Relaxed structures from a DFT study of Y in place of Hf at the 180° domain wall on (110) in polar orthorhombic (Pca21) Hf0.5Zr0.5O2

They can include metastable forms and reference structures, such as a clean host or a free molecule. Learned potentials proposed many of the starting structures, and made any amorphous part.

The defect with the wall at one place (Hf35O144YZr36, charge -1), relaxed in r2SCAN+rVV10:
216
Lattice="10.1258 0 0 5.0629 7.2776 0 0.0004 -2.2373 32.5797" pbc="T T T"
O 2.204 2.003 0.055
O 7.267 2.004 0.055
Zr 7.655 3.932 0.726
Zr 12.717 3.932 0.726
Zr 2.402 0.141 0.84
Zr 7.465 0.141 0.84
O 4.566 2.889 1.036
O 9.629 2.889 1.036
O 6.292 5.618 1.028
O 11.355 5.618 1.028
O 8.834 5.655 1.127
O 13.897 5.655 1.127
O 3.732 0.573 2.466
O 8.795 0.573 2.466
O 6.974 3.264 2.529
O 12.037 3.264 2.529
O 1.191 0.599 2.641
O 6.254 0.599 2.641
Hf 5.018 6.086 2.753
Hf 10.08 6.086 2.752
Hf 5.042 2.304 2.905
Hf 10.105 2.304 2.906
O 4.419 4.246 3.41
O 9.481 4.246 3.41
O 6.911 5.749 3.757
O 11.974 5.749 3.757
Zr 2.498 0.447 4.335
Zr 7.561 0.447 4.335
Zr 7.572 3.958 4.452
Zr 12.635 3.958 4.452
O 3.779 2.115 4.632
O 8.842 2.115 4.632
O 6.297 2.23 4.715
O 11.36 2.23 4.715
O 9.415 6.653 4.666
O 14.478 6.653 4.666
O 3.775 4.304 6.121
O 8.838 4.304 6.122
O 1.806 -0.166 6.16
O 6.869 -0.166 6.16
O 6.289 4.426 6.197
O 11.352 4.426 6.197
Hf 5.038 2.585 6.382
Hf 10.101 2.585 6.383
Hf 5.021 6.089 6.512
Hf 10.084 6.089 6.512
O 4.384 0.776 7.03
O 9.447 0.776 7.03
O 6.931 2.278 7.373
O 11.995 2.278 7.373
Zr 7.557 4.23 7.936
Zr 12.62 4.23 7.935
Zr 2.465 0.457 8.087
Zr 7.528 0.457 8.087
O 8.782 5.94 8.188
O 13.845 5.94 8.188
O 4.45 3.231 8.295
O 9.514 3.23 8.296
O 6.231 5.961 8.38
O 11.294 5.961 8.38
O 1.199 0.885 9.706
O 6.262 0.885 9.705
O 3.75 0.932 9.809
O 8.813 0.932 9.81
O 7.075 3.591 9.785
O 12.137 3.591 9.784
Hf 9.963 6.406 9.99
Hf 15.026 6.407 9.992
Hf 5.103 2.606 10.119
Hf 10.165 2.606 10.121
O 4.735 4.532 10.73
O 9.797 4.532 10.729
O 7.905 6.125 10.865
O 12.968 6.125 10.864
Zr 2.454 0.772 11.564
Zr 7.516 0.772 11.565
Zr 7.705 4.265 11.675
Zr 12.768 4.264 11.673
O 3.814 2.463 11.842
O 8.876 2.463 11.845
O 0.479 -0.265 11.854
O 5.541 -0.265 11.851
O 6.336 2.501 11.938
O 11.398 2.499 11.938
O 3.138 0.105 13.346
O 8.2 0.106 13.345
O 6.371 4.697 13.274
O 11.429 4.694 13.268
O 8.913 4.718 13.46
O 13.977 4.721 13.456
Hf 5.091 2.927 13.583
Hf 10.154 2.925 13.589
Hf 5.065 -0.854 13.735
Hf 10.131 -0.852 13.739
O 5.702 1.086 14.213
O 10.766 1.085 14.218
O 3.208 2.581 14.571
O 8.27 2.582 14.578
Zr 7.613 4.566 15.172
Zr 12.668 4.57 15.16
Zr 2.536 0.802 15.294
Zr 7.595 0.802 15.295
O 6.33 -1.047 15.442
O 1.272 -1.042 15.451
O 3.817 -0.918 15.537
O 8.881 -0.904 15.535
O 5.768 3.485 15.474
O 10.821 3.484 15.482
O 6.32 1.115 16.938
O 13.373 3.993 16.936
O 11.392 1.148 16.951
O 3.811 1.245 17.039
O 8.325 3.982 16.962
O 8.871 1.267 17.062
Hf 5.076 -0.585 17.222
Hf 10.139 -0.577 17.225
Hf 5.074 2.927 17.328
Hf 10.142 2.935 17.354
O 5.751 4.887 17.821
O 10.828 4.878 17.822
O 8.293 -0.898 18.234
O 3.233 -0.894 18.255
Zr 2.553 1.072 18.802
Zr 7.618 1.062 18.807
Zr 7.608 4.588 18.94
Zr 12.678 4.586 18.927
O 6.383 2.749 18.958
O 5.761 -0.016 19.143
O 10.808 0.01 19.134
O 11.389 2.749 19.071
O 3.773 2.862 19.07
O 8.894 2.875 19.177
O 3.29 0.508 20.62
O 8.331 0.486 20.612
O 11.397 4.909 20.599
O 6.389 5.02 20.596
O 8.898 5.021 20.708
O 13.907 5.085 20.697
Y 5.08 3.154 20.843
Hf 10.15 3.193 20.862
Hf 5.107 -0.585 21.005
Hf 10.158 -0.578 20.988
O 5.843 1.266 21.538
O 10.827 1.375 21.485
O 3.104 2.892 21.946
O 8.306 2.88 21.901
Zr 7.625 4.845 22.44
Zr 12.683 4.837 22.442
Zr 2.549 1.079 22.571
Zr 7.627 1.074 22.56
O 1.286 -0.745 22.747
O 6.353 -0.803 22.767
O 3.839 -0.636 22.824
O 8.905 -0.632 22.831
O 10.777 3.789 22.797
O 5.838 3.787 22.874
O 6.366 1.404 24.27
O 11.42 1.433 24.26
O 8.32 4.269 24.288
O 13.386 4.265 24.284
O 3.846 1.547 24.354
O 8.907 1.548 24.372
Hf 5.1 -0.292 24.488
Hf 10.159 -0.284 24.494
Hf 5.105 3.227 24.631
Hf 10.152 3.232 24.63
O 5.755 5.192 25.17
O 10.827 5.178 25.153
O 3.248 -0.59 25.547
O 8.315 -0.594 25.554
Zr 2.57 1.368 26.076
Zr 7.63 1.363 26.078
Zr 7.626 4.887 26.195
Zr 12.694 4.88 26.196
O 5.774 0.284 26.444
O 10.843 0.296 26.445
O 6.35 3.041 26.364
O 11.411 3.04 26.365
O 3.827 3.147 26.48
O 8.891 3.151 26.476
O 3.254 0.759 27.929
O 8.318 0.757 27.931
O 6.357 5.216 27.888
O 11.42 5.216 27.885
O 8.904 5.345 27.961
O 13.968 5.344 27.963
Hf 5.088 3.507 28.125
Hf 10.151 3.507 28.122
Hf 5.101 -0.266 28.259
Hf 10.165 -0.265 28.258
O 5.743 1.704 28.794
O 10.804 1.705 28.797
O 8.261 3.202 29.144
O 13.325 3.202 29.146
Zr 7.628 5.152 29.683
Zr 12.69 5.153 29.683
Zr 2.588 1.379 29.829
Zr 7.652 1.379 29.83
O 1.331 -0.417 29.953
O 6.394 -0.417 29.953
O 3.88 -0.399 30.15
O 5.671 4.151 30.06
O 10.733 4.152 30.059
O 8.943 -0.399 30.15
O 3.847 1.803 31.474
O 8.91 1.803 31.474
O 6.358 1.85 31.574
O 11.421 1.851 31.573
O 8.099 4.509 31.55
O 13.162 4.509 31.55
Hf 5.211 0.047 31.739
Hf 10.274 0.047 31.738
Hf 5.008 3.527 31.865
Hf 10.071 3.528 31.864
O 0.313 -1.827 32.501
O 5.376 -1.827 32.501

The defect with the wall at one place (Hf35O144YZr36, charge -1), relaxed in r2SCAN+rVV10:
216
Lattice="10.1258 0 0 5.0629 7.2776 0 0.0004 -2.2373 32.5797" pbc="T T T"
O 2.268 2.013 0.021
O 7.33 2.012 0.02
Zr 7.72 3.937 0.721
Zr 12.783 3.938 0.72
Zr 2.468 0.153 0.831
Zr 7.531 0.152 0.829
O 4.632 2.9 1.01
O 9.694 2.9 1.008
O 6.36 5.629 1.002
O 11.423 5.628 0.998
O 8.9 5.666 1.094
O 13.964 5.664 1.095
O 3.802 0.585 2.431
O 8.87 0.582 2.424
O 7.036 3.271 2.501
O 12.098 3.271 2.503
O 1.26 0.606 2.616
O 6.322 0.609 2.613
Hf 5.082 6.091 2.745
Hf 10.145 6.093 2.739
Hf 5.105 2.314 2.896
Hf 10.17 2.312 2.892
O 4.47 4.251 3.374
O 9.534 4.251 3.369
O 6.966 5.747 3.734
O 12.029 5.746 3.727
Zr 2.56 0.454 4.328
Zr 7.631 0.458 4.316
Zr 12.7 3.968 4.45
Zr 7.641 3.968 4.451
O 3.838 2.124 4.608
O 8.906 2.119 4.598
O 14.541 6.649 4.638
O 9.468 6.651 4.63
O 11.418 2.248 4.693
O 6.354 2.262 4.691
O 1.848 -0.131 6.119
O 6.926 -0.119 6.093
O 3.844 4.314 6.108
O 8.915 4.281 6.095
O 6.365 4.433 6.218
O 11.424 4.411 6.196
Hf 5.098 2.589 6.381
Hf 10.16 2.58 6.379
Hf 5.093 6.1 6.511
Hf 10.162 6.093 6.485
O 4.422 0.775 6.978
O 9.471 0.766 6.978
O 6.943 2.268 7.39
O 12.003 2.272 7.411
Zr 7.618 4.228 7.963
Zr 12.683 4.238 7.959
Zr 2.565 0.476 8.095
Zr 7.621 0.474 8.083
O 8.853 5.915 8.114
O 13.972 5.915 8.228
O 11.462 6.027 8.227
O 9.475 3.149 8.3
O 4.429 3.176 8.291
O 6.342 6.04 8.333
O 8.902 0.797 9.756
O 3.783 0.908 9.752
O 6.906 3.652 9.769
O 11.947 3.673 9.777
O 1.274 0.909 9.864
O 6.392 0.973 9.852
Y 10.156 6.32 10
Hf 5.087 6.358 10.019
Hf 5.078 2.589 10.144
Hf 10.128 2.58 10.162
O 4.409 4.541 10.641
O 9.393 4.431 10.695
O 6.93 6.046 11.059
O 12.13 6.057 11.104
Zr 2.548 0.733 11.595
Zr 7.615 0.724 11.597
Zr 7.609 4.238 11.717
Zr 12.687 4.243 11.728
O 3.824 2.421 11.904
O 8.883 2.363 11.925
O 4.336 -0.324 12.03
O 9.521 -0.322 11.953
O 6.331 2.533 11.987
O 11.397 2.53 11.981
O 1.853 0.158 13.444
O 6.914 0.153 13.441
O 8.87 4.57 13.427
O 13.942 4.599 13.417
O 6.33 4.713 13.528
O 11.391 4.712 13.511
Hf 10.136 2.874 13.645
Hf 5.077 2.882 13.651
Hf 5.068 -0.884 13.788
Hf 10.148 -0.879 13.786
O 4.419 1.08 14.328
O 9.473 1.066 14.31
O 6.921 2.572 14.712
O 11.987 2.576 14.704
Zr 7.607 4.528 15.235
Zr 12.666 4.534 15.233
Zr 2.547 0.775 15.353
Zr 7.605 0.768 15.353
O 8.887 6.206 15.521
O 13.951 6.206 15.522
O 1.283 -0.961 15.632
O 6.347 -0.965 15.637
O 9.461 3.45 15.601
O 4.394 3.462 15.601
O 3.817 1.104 17.044
O 8.879 1.103 17.042
O 6.332 1.232 17.12
O 11.396 1.233 17.118
O 6.919 3.923 17.088
O 11.983 3.925 17.086
Hf 5.085 -0.605 17.282
Hf 10.148 -0.605 17.279
Hf 5.072 2.901 17.415
Hf 10.136 2.9 17.416
O 4.433 4.87 17.954
O 9.495 4.87 17.951
O 1.913 -0.91 18.301
O 6.975 -0.91 18.304
Zr 2.547 1.04 18.84
Zr 7.61 1.041 18.84
Zr 7.585 4.545 18.987
Zr 12.649 4.545 18.986
O 3.781 2.749 19.109
O 8.844 2.749 19.11
O 4.503 0.039 19.217
O 9.567 0.04 19.215
O 6.294 2.767 19.307
O 11.358 2.767 19.307
O 6.327 4.969 20.63
O 11.39 4.968 20.631
O 2.075 0.397 20.707
O 7.138 0.397 20.707
O 8.879 5.016 20.73
O 13.942 5.016 20.73
Hf 4.963 3.212 20.895
Hf 10.026 3.212 20.895
Hf 5.167 -0.585 21.021
Hf 10.229 -0.584 21.02
O 4.798 1.339 21.658
O 9.861 1.339 21.657
O 7.97 2.932 21.791
O 13.033 2.932 21.791
Zr 7.582 4.86 22.463
Zr 12.645 4.86 22.463
Zr 2.709 1.07 22.577
Zr 7.772 1.07 22.577
O 3.882 -0.731 22.764
O 8.945 -0.731 22.765
O 5.607 3.818 22.773
O 10.67 3.818 22.773
O 1.34 -0.694 22.863
O 6.403 -0.694 22.863
O 6.442 1.501 24.202
O 11.505 1.502 24.202
O 8.262 4.192 24.265
O 13.325 4.192 24.265
O 3.919 1.528 24.377
O 8.982 1.528 24.378
Hf 5.156 -0.264 24.489
Hf 10.219 -0.263 24.489
Hf 5.132 3.232 24.642
Hf 10.194 3.233 24.642
O 5.755 5.175 25.147
O 10.817 5.175 25.147
O 3.262 -0.6 25.493
O 8.325 -0.6 25.493
Zr 2.612 1.376 26.071
Zr 7.675 1.376 26.071
Zr 7.664 4.887 26.188
Zr 12.727 4.887 26.189
O 5.821 0.303 26.402
O 10.884 0.303 26.402
O 6.395 3.043 26.368
O 11.457 3.043 26.369
O 3.877 3.158 26.451
O 8.939 3.158 26.452
O 3.304 0.762 27.896
O 8.367 0.762 27.897
O 6.398 5.232 27.858
O 11.461 5.233 27.858
O 8.947 5.354 27.934
O 14.01 5.354 27.933
Hf 5.135 3.513 28.119
Hf 10.198 3.513 28.118
Hf 5.152 -0.261 28.249
Hf 10.215 -0.261 28.248
O 5.789 1.704 28.767
O 10.852 1.704 28.766
O 8.305 3.206 29.11
O 13.367 3.206 29.109
Zr 7.679 5.158 29.672
Zr 12.742 5.158 29.672
Zr 2.645 1.385 29.823
Zr 7.708 1.385 29.823
O 1.391 -0.409 29.924
O 6.454 -0.409 29.925
O 5.722 4.159 30.032
O 10.786 4.159 30.031
O 3.943 -0.389 30.116
O 9.006 -0.389 30.116
O 3.912 1.813 31.442
O 8.975 1.813 31.441
O 6.423 1.86 31.547
O 11.486 1.86 31.546
O 8.161 4.519 31.521
O 13.225 4.519 31.521
Hf 5.273 0.057 31.728
Hf 10.336 0.057 31.726
Hf 5.072 3.534 31.858
Hf 10.133 3.534 31.855
O 0.376 -1.818 32.466
O 5.438 -1.818 32.466

The defect with the wall at one place (Hf35O144YZr36, charge -1), relaxed in r2SCAN+rVV10:
216
Lattice="10.1258 0 0 5.0629 7.2776 0 0.0004 -2.2373 32.5797" pbc="T T T"
O 2.203 2.004 0.046
O 7.268 2.005 0.046
Zr 7.656 3.932 0.727
Zr 12.719 3.932 0.727
Zr 2.403 0.143 0.84
Zr 7.466 0.143 0.84
O 4.566 2.89 1.029
O 9.629 2.891 1.03
O 6.294 5.619 1.021
O 11.357 5.619 1.021
O 8.836 5.657 1.119
O 13.898 5.657 1.119
O 3.734 0.574 2.458
O 8.796 0.574 2.458
O 6.973 3.265 2.521
O 12.036 3.265 2.521
O 1.193 0.6 2.634
O 6.256 0.6 2.634
Hf 5.018 6.085 2.752
Hf 10.081 6.085 2.752
Hf 5.041 2.304 2.904
Hf 10.104 2.304 2.905
O 4.417 4.246 3.4
O 9.48 4.246 3.401
O 6.912 5.748 3.748
O 11.976 5.748 3.748
Zr 2.499 0.446 4.335
Zr 7.561 0.447 4.334
Zr 7.572 3.958 4.452
Zr 12.634 3.958 4.453
O 3.777 2.115 4.625
O 8.84 2.116 4.625
O 6.295 2.231 4.707
O 11.358 2.23 4.707
O 9.417 6.653 4.659
O 14.479 6.653 4.658
O 3.777 4.304 6.113
O 8.84 4.305 6.114
O 1.806 -0.167 6.153
O 6.867 -0.167 6.152
O 6.291 4.426 6.191
O 11.353 4.426 6.19
Hf 5.04 2.584 6.382
Hf 10.102 2.584 6.383
Hf 5.022 6.088 6.51
Hf 10.084 6.087 6.513
O 4.384 0.775 7.021
O 9.447 0.775 7.019
O 6.935 2.277 7.362
O 11.996 2.277 7.362
Zr 7.558 4.228 7.936
Zr 12.621 4.228 7.935
Zr 2.465 0.457 8.087
Zr 7.526 0.455 8.085
O 8.78 5.941 8.184
O 13.845 5.94 8.179
O 4.452 3.23 8.287
O 9.515 3.232 8.29
O 6.229 5.961 8.373
O 11.292 5.959 8.372
O 1.198 0.886 9.698
O 6.254 0.885 9.691
O 3.747 0.933 9.807
O 8.812 0.935 9.799
O 7.075 3.59 9.78
O 12.142 3.584 9.778
Hf 9.963 6.407 9.994
Hf 15.025 6.408 9.987
Hf 5.097 2.606 10.121
Hf 10.166 2.606 10.121
O 4.736 4.534 10.717
O 9.807 4.533 10.723
O 12.968 6.124 10.849
O 7.911 6.124 10.864
Zr 2.456 0.772 11.568
Zr 7.513 0.776 11.553
Zr 7.702 4.261 11.676
Zr 12.764 4.268 11.674
O 0.486 -0.264 11.843
O 3.809 2.466 11.841
O 8.874 2.47 11.836
O 5.544 -0.269 11.852
O 6.327 2.492 11.93
O 11.396 2.501 11.939
O 3.16 0.125 13.343
O 8.199 0.131 13.316
O 6.363 4.669 13.262
O 11.434 4.698 13.281
O 13.974 4.706 13.438
O 8.909 4.726 13.455
Hf 5.089 2.921 13.59
Hf 10.15 2.926 13.594
Hf 5.065 -0.851 13.745
Hf 10.123 -0.859 13.723
O 5.706 1.084 14.226
O 10.755 1.089 14.224
O 3.205 2.584 14.591
O 8.262 2.581 14.565
Zr 7.614 4.558 15.17
Zr 12.675 4.565 15.166
Zr 2.53 0.798 15.307
Zr 7.598 0.797 15.291
O 1.311 -1.047 15.356
O 8.826 -0.93 15.449
O 6.319 -1.046 15.466
O 5.756 3.483 15.492
O 10.804 3.506 15.485
O 3.821 -0.918 15.552
O 6.326 1.129 16.97
O 11.444 1.24 16.968
O 8.321 3.969 16.971
O 13.405 3.989 16.981
O 3.828 1.232 17.072
O 8.835 1.299 17.061
Hf 5.082 -0.593 17.231
Y 10.136 -0.63 17.215
Hf 5.101 2.905 17.368
Hf 10.151 2.912 17.353
O 5.833 4.752 17.902
O 10.815 4.859 17.853
O 3.235 -0.91 18.27
O 8.158 -0.898 18.314
Zr 2.558 1.057 18.807
Zr 7.615 1.051 18.808
Zr 7.62 4.563 18.925
Zr 12.667 4.566 18.936
O 6.347 2.687 19.134
O 11.406 2.743 19.116
O 5.707 0.002 19.165
O 10.894 0.002 19.243
O 3.835 2.854 19.186
O 8.901 2.858 19.193
O 6.36 4.895 20.631
O 11.413 4.924 20.622
O 3.252 0.482 20.656
O 8.318 0.477 20.652
O 8.902 5.036 20.74
O 13.966 5.035 20.722
Hf 5.097 3.198 20.853
Hf 10.156 3.205 20.86
Hf 5.083 -0.555 20.996
Hf 10.162 -0.559 20.998
O 5.764 1.389 21.521
O 10.817 1.403 21.54
O 3.252 2.895 21.916
O 8.318 2.89 21.924
Zr 7.624 4.853 22.443
Zr 12.691 4.859 22.44
Zr 2.558 1.103 22.566
Zr 7.626 1.096 22.566
O 1.284 -0.746 22.729
O 6.346 -0.746 22.73
O 3.826 -0.626 22.849
O 5.775 3.766 22.803
O 10.843 3.778 22.805
O 8.888 -0.63 22.853
O 6.358 1.426 24.262
O 11.42 1.427 24.265
O 8.315 4.259 24.278
O 13.376 4.261 24.275
O 8.902 1.549 24.364
O 3.838 1.551 24.362
Hf 5.096 -0.282 24.489
Hf 10.159 -0.281 24.491
Hf 5.095 3.228 24.624
Hf 10.159 3.229 24.622
O 5.766 5.183 25.128
O 10.828 5.184 25.131
O 3.252 -0.592 25.552
O 8.315 -0.592 25.554
Zr 2.565 1.366 26.081
Zr 7.628 1.366 26.081
Zr 7.627 4.884 26.195
Zr 12.689 4.884 26.195
O 5.777 0.288 26.439
O 10.841 0.286 26.44
O 6.345 3.044 26.355
O 11.408 3.044 26.356
O 3.828 3.154 26.467
O 8.891 3.153 26.468
O 3.256 0.761 27.925
O 8.319 0.762 27.925
O 6.353 5.215 27.875
O 11.416 5.216 27.875
O 8.901 5.345 27.957
O 13.964 5.345 27.957
Hf 5.085 3.506 28.123
Hf 10.148 3.506 28.123
Hf 5.099 -0.266 28.258
Hf 10.162 -0.267 28.259
O 5.743 1.704 28.786
O 10.806 1.704 28.786
O 8.259 3.202 29.136
O 13.322 3.201 29.136
Zr 7.625 5.152 29.682
Zr 12.688 5.151 29.682
Zr 2.588 1.379 29.831
Zr 7.652 1.38 29.831
O 1.331 -0.417 29.945
O 6.394 -0.417 29.945
O 3.881 -0.398 30.144
O 8.944 -0.398 30.144
O 5.669 4.153 30.052
O 10.732 4.153 30.052
O 3.849 1.805 31.466
O 8.912 1.805 31.466
O 8.1 4.51 31.544
O 13.162 4.51 31.543
O 6.36 1.852 31.567
O 11.422 1.852 31.567
Hf 5.212 0.048 31.738
Hf 10.274 0.048 31.738
Hf 5.009 3.528 31.864
Hf 10.072 3.528 31.864
O 0.312 -1.826 32.492
O 5.377 -1.826 32.492

The defect with the wall at one place (Hf35O144YZr36, charge -1), relaxed in r2SCAN+rVV10:
216
Lattice="10.1258 0 0 5.0629 7.2776 0 0.0004 -2.2373 32.5797" pbc="T T T"
O 2.208 2.006 0.047
O 7.269 2.005 0.047
Zr 7.658 3.932 0.728
Zr 12.721 3.932 0.729
Zr 2.407 0.144 0.84
Zr 7.47 0.144 0.84
O 4.571 2.893 1.031
O 9.634 2.893 1.031
O 6.298 5.62 1.021
O 11.361 5.62 1.021
O 8.838 5.656 1.119
O 13.901 5.657 1.118
O 3.742 0.576 2.453
O 8.804 0.576 2.453
O 6.978 3.266 2.525
O 12.041 3.266 2.525
O 1.199 0.601 2.636
O 6.262 0.6 2.637
Hf 5.023 6.086 2.751
Hf 10.085 6.086 2.751
Hf 5.049 2.307 2.904
Hf 10.111 2.307 2.905
O 4.418 4.246 3.401
O 9.481 4.246 3.402
O 6.91 5.743 3.753
O 11.973 5.743 3.753
Zr 2.507 0.449 4.332
Zr 7.569 0.449 4.332
Zr 7.58 3.963 4.458
Zr 12.642 3.963 4.459
O 3.783 2.118 4.624
O 8.846 2.118 4.624
O 6.3 2.242 4.715
O 11.363 2.242 4.714
O 9.417 6.645 4.654
O 14.481 6.646 4.654
O 1.811 -0.155 6.134
O 6.874 -0.154 6.134
O 3.784 4.303 6.124
O 8.846 4.303 6.125
O 6.3 4.418 6.228
O 11.363 4.418 6.228
Hf 5.036 2.583 6.383
Hf 10.099 2.583 6.385
Hf 5.032 6.091 6.51
Hf 10.095 6.091 6.511
O 4.363 0.764 6.987
O 9.426 0.764 6.988
O 6.887 2.269 7.408
O 11.951 2.269 7.405
Zr 7.564 4.228 7.971
Zr 12.626 4.228 7.971
Zr 2.499 0.468 8.085
Zr 7.561 0.468 8.086
O 8.837 5.91 8.221
O 13.899 5.912 8.22
O 4.355 3.153 8.301
O 9.418 3.155 8.303
O 6.289 6.022 8.325
O 11.352 6.022 8.325
O 3.78 0.805 9.732
O 8.838 0.809 9.734
O 1.227 0.937 9.818
O 6.291 0.936 9.822
O 6.865 3.628 9.788
O 11.927 3.627 9.785
Hf 5.039 6.371 10.012
Hf 10.105 6.368 10.015
Hf 5.023 2.598 10.146
Hf 10.084 2.597 10.149
O 4.372 4.567 10.635
O 9.437 4.566 10.643
O 6.923 6.063 10.995
O 11.993 6.064 10.992
Zr 2.501 0.741 11.562
Zr 7.554 0.738 11.572
Zr 7.529 4.241 11.725
Zr 12.593 4.244 11.722
O 3.721 2.449 11.81
O 8.783 2.45 11.816
O 4.455 -0.261 11.918
O 9.509 -0.253 11.914
O 6.229 2.472 12.003
O 11.294 2.482 12.005
O 6.264 4.658 13.33
O 11.33 4.68 13.339
O 2.025 0.127 13.392
O 7.047 0.118 13.406
O 8.817 4.724 13.438
O 13.885 4.697 13.412
Hf 4.905 2.914 13.631
Hf 9.97 2.915 13.633
Hf 0.052 -0.889 13.74
Hf 5.099 -0.88 13.763
O 4.722 1.04 14.365
O 9.821 1.045 14.37
O 2.84 2.639 14.505
O 7.911 2.629 14.485
Zr 7.531 4.556 15.203
Zr 12.583 4.56 15.189
Zr 2.639 0.77 15.318
Zr 7.706 0.775 15.312
O 8.826 -1.027 15.367
O 1.317 -1.006 15.482
O 3.828 -1.033 15.497
O 5.547 3.512 15.499
O 10.592 3.541 15.493
O 6.331 -0.99 15.581
O 6.36 1.189 16.934
O 11.481 1.287 16.921
O 8.215 3.898 16.993
O 13.305 3.93 16.994
O 3.855 1.203 17.101
O 8.865 1.276 17.099
Hf 5.094 -0.58 17.237
Y 10.136 -0.617 17.216
Hf 5.081 2.906 17.392
Hf 10.132 2.913 17.375
O 5.77 4.752 17.944
O 10.755 4.853 17.889
O 3.202 -0.92 18.242
O 8.117 -0.903 18.28
Zr 2.545 1.057 18.805
Zr 7.605 1.059 18.811
Zr 7.597 4.564 18.928
Zr 12.648 4.566 18.936
O 11.395 2.737 19.136
O 5.697 0.015 19.154
O 10.877 0.014 19.233
O 6.337 2.684 19.161
O 3.819 2.848 19.196
O 8.886 2.858 19.207
O 8.302 0.469 20.648
O 6.345 4.905 20.638
O 11.398 4.931 20.625
O 3.237 0.475 20.65
O 8.888 5.038 20.74
O 13.952 5.038 20.719
Hf 5.086 3.2 20.857
Hf 10.145 3.207 20.863
Hf 5.073 -0.554 20.995
Hf 10.153 -0.558 20.998
O 5.747 1.386 21.525
O 10.801 1.4 21.544
O 3.238 2.895 21.916
O 8.304 2.89 21.925
Zr 7.615 4.855 22.445
Zr 12.681 4.861 22.44
Zr 2.548 1.103 22.565
Zr 7.615 1.096 22.566
O 1.276 -0.745 22.732
O 6.336 -0.746 22.73
O 3.819 -0.624 22.845
O 5.766 3.766 22.805
O 10.834 3.778 22.806
O 8.881 -0.629 22.85
O 6.351 1.426 24.262
O 11.414 1.428 24.265
O 8.309 4.26 24.279
O 13.37 4.262 24.275
O 8.895 1.55 24.364
O 3.831 1.551 24.362
Hf 5.089 -0.281 24.489
Hf 10.152 -0.28 24.491
Hf 5.087 3.228 24.625
Hf 10.152 3.229 24.624
O 5.761 5.184 25.128
O 10.822 5.185 25.132
O 3.245 -0.592 25.55
O 8.309 -0.592 25.553
Zr 2.559 1.366 26.081
Zr 7.622 1.367 26.081
Zr 7.622 4.885 26.195
Zr 12.684 4.885 26.195
O 5.772 0.288 26.438
O 10.836 0.287 26.439
O 6.34 3.045 26.356
O 11.403 3.045 26.356
O 3.822 3.155 26.468
O 8.886 3.154 26.469
O 3.253 0.762 27.925
O 8.316 0.762 27.925
O 6.349 5.217 27.876
O 11.412 5.217 27.876
O 8.898 5.346 27.957
O 13.961 5.346 27.957
Hf 5.082 3.507 28.124
Hf 10.145 3.507 28.123
Hf 5.097 -0.265 28.259
Hf 10.159 -0.266 28.26
O 5.741 1.705 28.786
O 10.804 1.705 28.786
O 8.258 3.202 29.137
O 13.32 3.202 29.136
Zr 7.624 5.152 29.682
Zr 12.686 5.152 29.683
Zr 2.587 1.38 29.832
Zr 7.651 1.38 29.832
O 1.33 -0.416 29.946
O 6.393 -0.416 29.946
O 3.879 -0.397 30.144
O 8.943 -0.397 30.144
O 5.669 4.153 30.052
O 10.732 4.153 30.052
O 3.849 1.805 31.467
O 8.912 1.805 31.467
O 8.101 4.511 31.543
O 13.164 4.511 31.543
O 6.36 1.852 31.568
O 11.423 1.852 31.568
Hf 5.211 0.048 31.738
Hf 10.275 0.048 31.738
Hf 5.011 3.528 31.864
Hf 10.073 3.528 31.864
O 0.316 -1.825 32.492
O 5.378 -1.825 32.492
